Relaxed structures: Fm-3m TaC(100) on Fm-3m HfC(100)

1 cell of TaC(100) on 1 of HfC(100), with [01-1] along [011]; the film is strained by +4.0% and +4.0% in the plane and −1.0% along its normal. The learned potential PET-MAD placed the film on the substrate, for up to three pairs of terminations. DFT then relaxed up to 6 Å on each side of the interface, with the rest of the substrate held and the rest of the film rigid, and the same atoms of each slab alone.

The strained slab of Fm-3m TaC(100) alone (6 C and 6 Ta atoms), relaxed in r2SCAN+rVV10:
12
Lattice="3.2753 0 0 0 3.2753 0 0 0 25.6" pbc="T T F"
C 0.001 3.275 7.269
Ta 1.639 1.637 7.448
C 1.639 1.637 9.49
Ta 0.001 3.275 9.549
C 0.001 0.001 11.715
Ta 1.639 1.638 11.676
C 1.639 1.637 13.898
Ta 0.001 3.275 13.898
Ta 1.64 1.636 16.055
C 0.003 3.275 16.12
Ta 0.005 0.002 18.157
C 1.643 1.637 18.358
